Relaxed structures from a DFT study of Se on Si's site at the single Shockley stacking fault (4,2) on (0001) in SiC (P63mc)

They can include metastable forms and reference structures, such as a clean host or a free molecule. Learned potentials proposed many of the starting structures, and made any amorphous part.

A guest at one site (C144SeSi143), relaxed in r2SCAN:
288
Lattice="9.2357 -5.3322 0 0 10.6644 0 -1.5393 -0.8887 30.214" pbc="T T T"
Si 4.618 -2.666 0
Si 7.696 -2.666 0
Si 0 0 0
Si 3.078 0 0
Si 6.157 0 0
Si 1.539 2.666 0
Si 4.618 2.666 0
Si 7.696 2.666 0
Si 0 5.333 0
Si 3.078 5.333 0
Si 6.157 5.332 0
Si 1.539 7.999 0
C 4.618 -2.666 1.892
C 7.696 -2.666 1.892
C 0 0 1.892
C 3.078 0.001 1.892
C 6.157 0.001 1.892
C 1.539 2.667 1.892
C 4.618 2.667 1.892
C 7.696 2.667 1.892
C 0 5.333 1.892
C 3.079 5.333 1.892
C 6.157 5.333 1.892
C 1.539 7.999 1.892
Si 6.157 -3.554 2.516
Si 1.539 -0.888 2.517
Si 4.618 -0.888 2.516
Si 7.696 -0.888 2.516
Si 0 1.778 2.517
Si 3.078 1.778 2.516
Si 6.157 1.778 2.517
Si 1.539 4.444 2.516
Si 4.618 4.444 2.516
Si 7.696 4.444 2.517
Si 0 7.11 2.517
Si 3.079 7.11 2.517
C 6.157 -3.554 4.403
C 1.539 -0.888 4.404
C 4.618 -0.888 4.403
C 7.696 -0.888 4.403
C 0 1.778 4.403
C 3.078 1.778 4.403
C 6.157 1.778 4.403
C 1.539 4.444 4.403
C 4.618 4.444 4.403
C 7.696 4.444 4.404
C 0 7.11 4.404
C 3.079 7.11 4.403
Si 7.696 -4.443 5.03
Si 3.079 -1.777 5.03
Si 6.157 -1.776 5.029
Si 1.539 0.89 5.03
Si 4.618 0.889 5.03
Si 7.696 0.889 5.03
Si 0 3.556 5.029
Si 3.078 3.556 5.029
Si 6.157 3.555 5.03
Si 1.539 6.222 5.03
Si 4.618 6.221 5.03
Si 0 8.888 5.029
C 7.696 -4.442 6.916
C 3.079 -1.777 6.917
C 6.157 -1.776 6.915
C 1.539 0.89 6.916
C 4.618 0.889 6.916
C 7.696 0.89 6.916
C 0 3.557 6.916
C 3.078 3.556 6.915
C 6.157 3.555 6.917
C 1.54 6.222 6.916
C 4.618 6.221 6.916
C 0 8.888 6.916
Si 4.62 -2.666 7.546
Si 7.696 -2.664 7.547
Si 0 0.001 7.547
Si 3.078 0.001 7.548
Si 6.157 0.001 7.548
Si 1.539 2.668 7.547
Si 4.616 2.666 7.546
Si 7.696 2.667 7.547
Si 0 5.334 7.548
Si 3.079 5.333 7.548
Si 6.157 5.333 7.548
Si 1.539 7.999 7.547
C 4.622 -2.667 9.438
C 7.697 -2.662 9.438
C 0 0.002 9.439
C 3.078 0 9.441
C 6.156 0.001 9.441
C 1.539 2.67 9.438
C 4.614 2.665 9.438
C 7.696 2.667 9.44
C 0 5.336 9.439
C 3.079 5.333 9.441
C 6.158 5.332 9.441
C 1.539 7.999 9.44
Si 7.698 -4.437 10.062
Si 3.083 -1.781 10.058
Si 6.159 -1.776 10.067
Si 1.538 0.895 10.062
Si 4.616 0.888 10.067
Si 7.696 0.889 10.067
Si 0 3.559 10.066
Si 3.077 3.556 10.067
Si 6.152 3.551 10.058
Si 1.54 6.222 10.067
Si 4.619 6.221 10.067
Si 0 8.889 10.06
C 7.697 -4.436 11.949
C 3.088 -1.786 11.944
C 1.538 0.896 11.949
C 6.148 3.546 11.944
C 0 3.559 11.946
C 6.159 -1.777 11.956
C 4.615 0.887 11.955
C 7.695 0.89 11.954
C 3.076 3.555 11.956
C 1.541 6.222 11.954
C 4.62 6.219 11.955
C 0 8.892 11.956
Si 1.556 -0.879 12.531
Si 7.679 4.453 12.531
Si 6.159 -3.555 12.585
Si 4.621 -0.89 12.582
Si 7.7 -0.889 12.586
Si 0 1.782 12.6
Si 3.077 1.777 12.585
Si 6.155 1.771 12.584
Si 1.535 4.443 12.586
Si 4.615 4.442 12.582
Si 0 7.104 12.58
Si 3.081 7.104 12.584
C 1.684 -0.941 14.401
C 7.552 4.392 14.401
C 6.157 -3.547 14.474
C 4.628 -0.895 14.474
C 7.692 -0.885 14.475
C 0 1.84 14.451
C 3.079 1.785 14.474
C 6.146 1.762 14.475
C 1.544 4.447 14.475
C 4.608 4.437 14.474
C 0 7.098 14.463
C 3.09 7.094 14.475
Si 4.618 -2.666 15.103
Si 7.711 -2.672 15.094
Si 3.124 0.028 15.099
Si 6.161 -0.008 15.101
Si 7.693 2.629 15.111
Si 1.524 2.66 15.094
Si 4.617 2.666 15.103
Si 0 5.322 15.095
Si 3.074 5.324 15.101
Si 6.111 5.36 15.099
Si 1.543 7.961 15.111
Se 0 -0.475 15.265
C 4.618 -2.663 16.992
C 7.694 -2.657 16.991
C 3.076 0.005 16.989
C 6.154 0.001 16.992
C 1.542 2.675 16.991
C 4.617 2.669 16.993
C 7.684 2.663 17.001
C 0 5.335 16.991
C 3.081 5.333 16.992
C 6.16 5.337 16.989
C 1.552 7.995 17.001
C 0 0.032 17.153
Si 7.667 -4.406 17.649
Si 3.082 -1.778 17.629
Si 6.155 -1.772 17.621
Si 1.569 0.926 17.649
Si 4.622 0.893 17.625
Si 7.692 0.885 17.628
Si 0 3.556 17.623
Si 3.08 3.56 17.621
Si 6.153 3.554 17.629
Si 1.544 6.217 17.628
Si 4.613 6.226 17.625
Si 0 8.854 17.641
C 7.689 -4.442 19.534
C 3.078 -1.775 19.523
C 6.157 -1.777 19.518
C 1.546 0.891 19.534
C 4.619 0.889 19.52
C 7.696 0.886 19.522
C 0 3.554 19.52
C 3.079 3.555 19.518
C 6.157 3.557 19.523
C 1.539 6.218 19.522
C 4.617 6.222 19.52
C 0 8.875 19.535
Si 4.618 -2.665 20.145
Si 0 -0.005 20.147
Si 6.157 -0.001 20.145
Si 4.617 2.667 20.145
Si 0 5.331 20.146
Si 3.078 5.331 20.145
Si 7.695 -2.662 20.15
Si 3.084 -0.001 20.152
Si 1.54 2.671 20.15
Si 7.695 2.662 20.152
Si 6.152 5.331 20.152
Si 1.541 7.995 20.152
C 4.618 -2.667 22.033
C 7.696 -2.665 22.035
C 0 -0.001 22.034
C 3.08 -0.001 22.037
C 6.157 -0.001 22.033
C 1.539 2.667 22.035
C 4.617 2.666 22.033
C 7.694 2.664 22.037
C 0 5.332 22.034
C 3.079 5.332 22.033
C 6.155 5.332 22.037
C 1.541 7.997 22.037
Si 6.157 -3.555 22.666
Si 1.54 -0.89 22.666
Si 4.619 -0.89 22.667
Si 7.696 -0.888 22.666
Si 0 1.777 22.665
Si 3.079 1.777 22.666
Si 6.156 1.776 22.666
Si 1.539 4.444 22.666
Si 4.617 4.442 22.667
Si 7.696 4.443 22.666
Si 0 7.109 22.666
Si 3.08 7.109 22.666
C 6.157 -3.555 24.558
C 1.539 -0.889 24.558
C 4.618 -0.889 24.559
C 7.696 -0.888 24.558
C 0 1.777 24.558
C 3.078 1.777 24.558
C 6.156 1.777 24.559
C 1.539 4.444 24.558
C 4.617 4.443 24.559
C 7.696 4.443 24.558
C 0 7.109 24.558
C 3.079 7.109 24.559
Si 4.618 -2.667 25.183
Si 7.696 -2.666 25.183
Si 0 0 25.183
Si 3.079 0 25.183
Si 6.157 0 25.183
Si 1.539 2.666 25.183
Si 4.617 2.666 25.183
Si 7.696 2.666 25.183
Si 0 5.332 25.183
Si 3.079 5.332 25.183
Si 6.157 5.332 25.183
Si 1.539 7.998 25.183
C 4.618 -2.666 27.07
C 7.696 -2.666 27.07
C 0 0 27.069
C 3.079 0 27.07
C 6.157 0 27.07
C 1.539 2.666 27.07
C 4.618 2.666 27.07
C 7.696 2.666 27.07
C 0 5.332 27.07
C 3.078 5.332 27.07
C 6.157 5.332 27.07
C 1.539 7.998 27.07
Si 7.696 -4.443 27.696
Si 3.078 -1.777 27.696
Si 6.157 -1.777 27.696
Si 1.539 0.889 27.696
Si 4.618 0.889 27.696
Si 7.696 0.889 27.696
Si 0 3.555 27.696
Si 3.078 3.555 27.696
Si 6.157 3.555 27.696
Si 1.539 6.221 27.696
Si 4.618 6.221 27.696
Si 0 8.887 27.696
C 7.696 -4.443 29.583
C 3.078 -1.777 29.583
C 6.157 -1.777 29.583
C 1.539 0.889 29.582
C 4.618 0.889 29.583
C 7.696 0.889 29.583
C 0 3.555 29.583
C 3.078 3.555 29.583
C 6.157 3.555 29.583
C 1.539 6.221 29.583
C 4.618 6.221 29.583
C 0 8.887 29.582

A guest at one site (C144SeSi143), relaxed in r2SCAN:
288
Lattice="9.2357 -5.3322 0 0 10.6644 0 -1.5393 -0.8887 30.214" pbc="T T T"
Si 4.618 -2.667 0.003
Si 7.697 -2.667 0.003
Si 0.001 -0.001 0.003
Si 3.079 -0.001 0.003
Si 6.158 -0.001 0.003
Si 1.54 2.665 0.003
Si 4.618 2.665 0.003
Si 7.697 2.665 0.003
Si 0.001 5.331 0.003
Si 3.079 5.332 0.003
Si 6.158 5.331 0.003
Si 1.54 7.998 0.003
C 4.618 -2.667 1.896
C 7.697 -2.667 1.896
C 0.001 -0.001 1.896
C 3.079 -0.001 1.896
C 6.158 -0.001 1.896
C 1.54 2.665 1.896
C 4.618 2.665 1.896
C 7.697 2.665 1.896
C 0.001 5.332 1.896
C 3.079 5.332 1.896
C 6.158 5.331 1.896
C 1.54 7.998 1.896
Si 6.158 -3.555 2.52
Si 1.54 -0.889 2.52
Si 4.618 -0.889 2.519
Si 7.697 -0.889 2.52
Si 0.001 1.777 2.52
Si 3.079 1.777 2.519
Si 6.158 1.777 2.519
Si 1.54 4.443 2.519
Si 4.618 4.443 2.519
Si 7.697 4.443 2.519
Si 0.001 7.109 2.52
Si 3.079 7.109 2.52
C 6.158 -3.556 4.407
C 1.54 -0.889 4.407
C 4.619 -0.889 4.407
C 7.697 -0.889 4.407
C 0.001 1.777 4.407
C 3.079 1.777 4.407
C 6.158 1.777 4.407
C 1.54 4.443 4.407
C 4.618 4.443 4.407
C 7.697 4.443 4.407
C 0.001 7.109 4.407
C 3.079 7.109 4.407
Si 7.697 -4.444 5.032
Si 3.079 -1.778 5.032
Si 6.158 -1.778 5.032
Si 1.54 0.888 5.032
Si 4.618 0.888 5.032
Si 7.697 0.888 5.032
Si 0.001 3.554 5.032
Si 3.079 3.554 5.032
Si 6.158 3.554 5.032
Si 1.54 6.22 5.032
Si 4.618 6.22 5.032
Si 0 8.886 5.032
C 7.697 -4.445 6.919
C 3.08 -1.778 6.919
C 6.158 -1.778 6.919
C 1.54 0.888 6.92
C 4.618 0.888 6.919
C 7.697 0.888 6.919
C 0.001 3.554 6.919
C 3.079 3.554 6.919
C 6.157 3.554 6.919
C 1.54 6.22 6.919
C 4.618 6.22 6.919
C 0 8.886 6.919
Si 4.619 -2.667 7.55
Si 7.697 -2.667 7.549
Si 6.158 -0.001 7.55
Si 4.618 2.665 7.549
Si 7.697 2.665 7.55
Si 0.001 5.332 7.55
Si 3.079 5.332 7.55
Si 6.157 5.331 7.55
Si 1.54 7.998 7.549
Si 0.001 -0.001 7.55
Si 3.079 -0.001 7.55
Si 1.54 2.665 7.55
C 4.619 -2.667 9.443
C 7.698 -2.668 9.441
C 0.001 -0.001 9.443
C 3.079 -0.001 9.443
C 6.159 -0.001 9.443
C 1.54 2.665 9.443
C 4.617 2.665 9.441
C 7.696 2.665 9.443
C 0.001 5.333 9.443
C 3.079 5.333 9.443
C 6.157 5.331 9.443
C 1.54 7.999 9.441
Si 7.696 -4.445 10.065
Si 3.08 -1.778 10.065
Si 6.16 -1.78 10.065
Si 1.54 0.888 10.069
Si 4.619 0.887 10.065
Si 7.697 0.888 10.068
Si 0.001 3.555 10.065
Si 3.079 3.555 10.065
Si 6.155 3.553 10.065
Si 1.54 6.223 10.065
Si 4.618 6.22 10.068
Si 0 8.886 10.065
C 7.695 -4.446 11.952
C 3.082 -1.778 11.952
C 6.163 -1.781 11.951
C 1.54 0.888 11.959
C 4.62 0.886 11.952
C 7.697 0.888 11.958
C 0.002 3.557 11.952
C 3.078 3.557 11.952
C 6.152 3.551 11.951
C 1.54 6.226 11.951
C 4.618 6.22 11.958
C -0.002 8.886 11.952
Si 6.159 -3.556 12.583
Si 1.54 -0.896 12.577
Si 4.625 -0.893 12.573
Si 7.698 -0.89 12.583
Si -0.005 1.78 12.577
Si 3.085 1.78 12.577
Si 6.156 1.776 12.583
Si 4.617 4.442 12.583
Si 7.69 4.439 12.573
Si 1.54 4.451 12.573
Si 0.001 7.111 12.583
Si 3.079 7.111 12.583
C 6.157 -3.557 14.475
C 1.54 -0.905 14.465
C 4.63 -0.896 14.455
C 7.698 -0.888 14.475
C -0.013 1.784 14.465
C 3.093 1.784 14.465
C 6.158 1.775 14.475
C 4.617 4.444 14.475
C 7.686 4.436 14.455
C 1.54 4.456 14.455
C -0.001 7.109 14.475
C 3.081 7.11 14.475
Si 4.62 -2.668 15.097
Si 7.692 -2.664 15.098
Si -0.005 -0.004 15.061
Si 3.084 -0.004 15.061
Si 6.159 -0.001 15.097
Si 1.54 2.671 15.061
Si 4.623 2.668 15.098
Si 7.695 2.664 15.097
Si 0 5.333 15.097
Si 3.079 5.333 15.097
Si 6.156 5.331 15.097
Si 1.54 7.992 15.098
C 4.628 -2.675 16.989
C 7.7 -2.669 16.995
C -0.15 -0.088 16.962
C 3.23 -0.088 16.962
C 6.17 -0.005 16.989
C 4.615 2.664 16.995
C 7.687 2.657 16.989
C 1.54 2.84 16.962
C -0.002 5.344 16.989
C 3.081 5.344 16.989
C 6.146 5.327 16.989
C 1.54 8.001 16.995
Se 1.54 0.888 17.092
Si 6.156 -1.777 17.631
Si 7.697 0.888 17.625
Si 6.159 3.555 17.631
Si 1.54 6.218 17.631
Si 4.619 6.22 17.625
Si 7.653 -4.435 17.653
Si 3.094 -1.821 17.653
Si 4.662 0.897 17.653
Si -0.029 3.588 17.653
Si 3.109 3.588 17.653
Si -0.014 8.844 17.653
C 7.693 -4.44 19.53
C 3.078 -1.784 19.53
C 6.155 -1.777 19.523
C 4.622 0.892 19.53
C 7.697 0.888 19.521
C -0.005 3.556 19.53
C 3.085 3.556 19.53
C 6.16 3.556 19.523
C 1.54 6.217 19.523
C 4.618 6.22 19.521
C 0.002 8.881 19.53
C 1.54 0.888 19.587
Si 0.018 0.009 20.144
Si 3.062 0.009 20.144
Si 1.54 2.645 20.144
Si 4.619 -2.667 20.154
Si 7.695 -2.665 20.157
Si 6.158 -0.001 20.154
Si 4.621 2.667 20.157
Si 7.697 2.665 20.154
Si 0 5.332 20.154
Si 3.079 5.332 20.154
Si 6.157 5.332 20.154
Si 1.54 7.995 20.157
C 4.62 -2.668 22.039
C 7.696 -2.666 22.04
C -0.007 -0.005 22.042
C 3.086 -0.005 22.042
C 6.159 -0.001 22.039
C 1.54 2.674 22.042
C 4.619 2.666 22.04
C 7.695 2.664 22.039
C 0 5.333 22.039
C 3.079 5.333 22.039
C 6.156 5.331 22.039
C 1.54 7.997 22.04
Si 6.158 -3.556 22.671
Si 1.54 -0.886 22.668
Si 4.619 -0.89 22.672
Si 7.698 -0.889 22.671
Si 0.003 1.775 22.668
Si 3.076 1.775 22.668
Si 6.157 1.776 22.671
Si 1.54 4.444 22.672
Si 4.617 4.443 22.671
Si 7.696 4.442 22.672
Si 0 7.11 22.671
Si 3.08 7.11 22.671
C 6.158 -3.556 24.563
C 1.54 -0.889 24.562
C 4.621 -0.891 24.565
C 7.698 -0.889 24.563
C 0.001 1.777 24.562
C 3.079 1.777 24.562
C 6.157 1.776 24.563
C 1.54 4.446 24.565
C 4.617 4.443 24.563
C 7.694 4.441 24.565
C 0 7.11 24.563
C 3.08 7.11 24.563
Si 4.619 -2.667 25.188
Si 7.698 -2.667 25.186
Si 0 -0.001 25.185
Si 3.08 -0.001 25.185
Si 6.158 -0.001 25.188
Si 1.54 2.666 25.185
Si 4.618 2.665 25.186
Si 7.696 2.665 25.188
Si 0.001 5.332 25.188
Si 3.079 5.332 25.188
Si 6.157 5.331 25.188
Si 1.54 7.999 25.186
C 4.619 -2.667 27.075
C 7.697 -2.667 27.074
C 0 -0.001 27.073
C 3.079 -0.001 27.073
C 6.158 -0.001 27.075
C 1.54 2.666 27.073
C 4.618 2.665 27.074
C 7.697 2.665 27.075
C 0 5.332 27.075
C 3.079 5.332 27.075
C 6.157 5.332 27.075
C 1.54 7.998 27.074
Si 7.697 -4.444 27.699
Si 3.079 -1.778 27.699
Si 6.158 -1.778 27.7
Si 1.54 0.888 27.699
Si 4.618 0.888 27.699
Si 7.697 0.888 27.701
Si 0.001 3.554 27.699
Si 3.079 3.554 27.699
Si 6.157 3.554 27.7
Si 1.54 6.22 27.7
Si 4.618 6.22 27.701
Si 0.001 8.886 27.699
C 7.697 -4.444 29.587
C 3.079 -1.778 29.587
C 6.158 -1.778 29.587
C 1.54 0.888 29.586
C 4.618 0.888 29.587
C 7.697 0.888 29.587
C 0.001 3.554 29.587
C 3.079 3.554 29.587
C 6.158 3.554 29.587
C 1.54 6.22 29.587
C 4.618 6.22 29.587
C 0.001 8.886 29.587

A guest at one site (C144SeSi143), relaxed in r2SCAN:
288
Lattice="9.2357 -5.3322 0 0 10.6644 0 -1.5393 -0.8887 30.214" pbc="T T T"
Si 7.696 -2.667 0.004
Si 3.078 -0.001 0.003
Si 6.157 -0.001 0.003
Si 1.539 2.665 0.003
Si 4.617 2.665 0.003
Si 7.696 2.665 0.003
Si 0 5.331 0.004
Si 3.078 5.331 0.003
Si 6.157 5.331 0.003
Si 1.539 7.997 0.004
Si 4.618 7.997 0.004
Si 0 10.663 0.003
C 4.617 -2.668 1.895
C 7.696 -2.668 1.895
C -0.001 -0.002 1.895
C 3.078 -0.002 1.895
C 6.156 -0.002 1.895
C 1.538 2.665 1.895
C 4.617 2.665 1.895
C 7.695 2.665 1.895
C -0.001 5.331 1.895
C 3.078 5.331 1.895
C 6.156 5.331 1.895
C 1.538 7.997 1.895
Si 6.156 -3.556 2.52
Si 1.538 -0.89 2.52
Si 4.617 -0.89 2.52
Si 7.695 -0.89 2.52
Si -0.001 1.776 2.52
Si 3.078 1.776 2.52
Si 6.156 1.776 2.52
Si 1.538 4.442 2.52
Si 4.617 4.442 2.52
Si 7.695 4.442 2.52
Si -0.001 7.108 2.52
Si 3.078 7.108 2.52
C 6.156 -3.557 4.406
C 1.538 -0.891 4.406
C 4.616 -0.891 4.406
C 7.695 -0.891 4.406
C -0.001 1.776 4.406
C 3.077 1.776 4.406
C 6.156 1.775 4.406
C 1.538 4.442 4.406
C 4.616 4.442 4.406
C 7.695 4.442 4.406
C -0.001 7.108 4.406
C 3.077 7.108 4.406
Si 7.695 -4.445 5.033
Si 3.077 -1.779 5.033
Si 6.156 -1.779 5.033
Si 1.538 0.887 5.033
Si 4.616 0.887 5.033
Si 7.695 0.887 5.033
Si -0.002 3.553 5.033
Si 3.077 3.553 5.033
Si 6.156 3.553 5.033
Si 1.538 6.219 5.033
Si 4.616 6.219 5.033
Si -0.002 8.885 5.033
C 7.694 -4.446 6.919
C 3.077 -1.78 6.919
C 6.155 -1.78 6.919
C 1.537 0.886 6.919
C 4.616 0.886 6.919
C 7.694 0.886 6.919
C -0.002 3.553 6.919
C 3.076 3.553 6.919
C 6.155 3.552 6.919
C 1.537 6.219 6.919
C 4.616 6.219 6.919
C -0.002 8.885 6.919
Si 4.615 2.664 7.55
Si 4.616 -2.668 7.551
Si 7.695 -2.668 7.55
Si -0.002 -0.002 7.55
Si 3.076 -0.002 7.55
Si 6.155 -0.002 7.551
Si 1.537 2.664 7.55
Si 7.694 2.664 7.55
Si -0.002 5.33 7.551
Si 3.076 5.33 7.551
Si 6.155 5.33 7.55
Si 1.537 7.996 7.55
C 4.616 -2.668 9.443
C 7.695 -2.669 9.441
C -0.003 -0.003 9.442
C 3.076 -0.003 9.442
C 6.155 -0.003 9.443
C 1.537 2.664 9.442
C 4.614 2.663 9.441
C 7.693 2.663 9.442
C -0.002 5.33 9.443
C 3.076 5.33 9.443
C 6.154 5.329 9.442
C 1.537 7.997 9.441
Si 7.693 -4.447 10.067
Si 3.076 -1.78 10.068
Si 6.156 -1.781 10.067
Si 1.536 0.886 10.066
Si 4.615 0.886 10.066
Si 7.694 0.886 10.069
Si -0.003 3.552 10.068
Si 3.076 3.552 10.066
Si 6.153 3.551 10.066
Si 1.537 6.22 10.067
Si 4.615 6.219 10.069
Si -0.004 8.884 10.067
C 7.691 -4.448 11.951
C 3.076 -1.779 11.954
C 6.158 -1.782 11.952
C 1.535 0.885 11.953
C 4.615 0.886 11.954
C 7.694 0.886 11.956
C -0.002 3.552 11.954
C 3.075 3.552 11.954
C 6.151 3.55 11.951
C 1.537 6.223 11.952
C 4.615 6.219 11.956
C -0.006 8.883 11.951
Si 6.156 -3.559 12.584
Si 1.53 -0.893 12.579
Si 4.621 -0.893 12.574
Si 7.696 -0.892 12.583
Si -0.007 1.77 12.579
Si 3.075 1.774 12.576
Si 6.155 1.774 12.582
Si 1.538 4.447 12.574
Si 4.615 4.441 12.582
Si 7.689 4.438 12.581
Si -0.003 7.109 12.584
Si 3.076 7.109 12.583
C 6.157 -3.558 14.473
C 1.529 -0.894 14.464
C 4.629 -0.895 14.461
C 7.698 -0.892 14.472
C -0.008 1.77 14.464
C 3.073 1.773 14.473
C 6.155 1.773 14.47
C 4.614 4.442 14.47
C 7.688 4.438 14.457
C 1.54 4.454 14.461
C -0.002 7.11 14.473
C 3.078 7.111 14.472
Si 3.075 -0.022 15.045
Si 1.519 2.673 15.045
Si 4.619 -2.67 15.098
Si 7.697 -2.67 15.101
Si -0.009 -0.006 15.121
Si 6.162 -0.001 15.1
Si 4.622 2.667 15.094
Si 7.692 2.668 15.1
Si -0.002 5.334 15.098
Si 3.081 5.335 15.1
Si 6.158 5.326 15.1
Si 1.537 7.999 15.101
C 3.202 -0.104 16.913
C 1.512 2.823 16.913
C 4.628 -2.672 16.99
C 7.69 -2.671 16.992
C -0.074 -0.044 16.956
C 6.178 -0.005 16.991
C 4.631 2.673 16.976
C 7.694 2.654 16.99
C 0 5.343 16.99
C 6.146 5.335 16.99
C 3.086 5.351 16.991
C 1.532 7.994 16.992
Si 7.712 -4.462 17.606
Si 3.078 -1.829 17.621
Si 6.159 -1.779 17.622
Si 4.651 0.901 17.627
Si 7.701 0.893 17.619
Si -0.044 3.578 17.621
Si 3.107 3.576 17.627
Si 6.167 3.56 17.609
Si 1.539 6.222 17.622
Si 4.625 6.221 17.619
Si -0.007 8.909 17.606
Se 2.004 1.156 17.792
C 7.693 -4.444 19.513
C 3.078 -1.777 19.518
C 6.16 -1.78 19.52
C 4.63 0.88 19.524
C 7.7 0.887 19.518
C 0.001 3.553 19.518
C 3.078 3.568 19.524
C 6.157 3.554 19.512
C 1.54 6.223 19.52
C 4.619 6.223 19.518
C -0.001 8.882 19.513
C 1.539 0.888 19.658
Si 4.624 -2.669 20.144
Si 7.695 -2.673 20.143
Si -0.038 -0.023 20.147
Si 6.169 -0.005 20.149
Si 4.62 2.666 20.141
Si 7.695 2.664 20.138
Si 0.001 5.337 20.144
Si 3.081 5.344 20.149
Si 6.156 5.331 20.138
Si 1.534 7.999 20.143
Si 3.121 -0.021 20.194
Si 1.543 2.712 20.194
C 4.62 -2.666 22.034
C 7.698 -2.667 22.033
C -0.001 -0.002 22.038
C 6.162 -0.003 22.038
C 4.618 2.665 22.032
C 7.696 2.666 22.03
C 0.002 5.333 22.034
C 3.079 5.336 22.038
C 6.158 5.331 22.03
C 1.54 7.999 22.033
C 3.087 -0.006 22.06
C 1.539 2.675 22.06
Si 6.159 -3.558 22.665
Si 1.537 -0.893 22.672
Si 4.629 -0.895 22.679
Si 7.7 -0.89 22.668
Si -0.004 1.776 22.672
Si 3.085 1.78 22.677
Si 6.159 1.776 22.665
Si 4.619 4.444 22.665
Si 7.693 4.441 22.668
Si 1.541 4.455 22.679
Si -0.001 7.111 22.665
Si 3.08 7.112 22.668
C 6.158 -3.556 24.559
C 1.539 -0.889 24.563
C 4.622 -0.891 24.567
C 7.699 -0.89 24.561
C 0 1.776 24.563
C 3.08 1.777 24.565
C 6.158 1.777 24.559
C 1.54 4.447 24.567
C 4.618 4.443 24.559
C 7.696 4.442 24.561
C 0 7.11 24.559
C 3.08 7.111 24.561
Si 4.62 -2.668 25.188
Si 7.696 -2.667 25.187
Si -0.001 -0.001 25.187
Si 3.08 -0.002 25.188
Si 6.16 0 25.188
Si 1.539 2.666 25.188
Si 4.62 2.666 25.187
Si 7.697 2.665 25.185
Si 0 5.333 25.188
Si 3.081 5.333 25.188
Si 6.157 5.331 25.185
Si 1.539 7.997 25.187
C 4.619 -2.668 27.074
C 7.696 -2.667 27.073
C 0 -0.001 27.073
C 3.079 -0.001 27.073
C 6.158 0 27.074
C 1.539 2.665 27.073
C 4.619 2.666 27.073
C 7.697 2.665 27.072
C 0 5.332 27.074
C 3.08 5.332 27.074
C 6.157 5.331 27.072
C 1.539 7.997 27.073
Si 7.696 -4.444 27.7
Si 3.079 -1.779 27.7
Si 6.157 -1.778 27.7
Si 1.539 0.888 27.7
Si 4.618 0.888 27.7
Si 7.697 0.888 27.701
Si 0 3.554 27.7
Si 3.079 3.554 27.7
Si 6.158 3.554 27.7
Si 1.54 6.22 27.7
Si 4.619 6.22 27.701
Si 0 8.886 27.7
C 7.696 -4.445 29.586
C 3.078 -1.779 29.586
C 6.157 -1.778 29.586
C 1.539 0.887 29.586
C 4.618 0.888 29.586
C 7.696 0.888 29.586
C 0 3.554 29.586
C 3.078 3.554 29.586
C 6.157 3.554 29.586
C 1.539 6.22 29.586
C 4.618 6.22 29.586
C 0 8.886 29.586
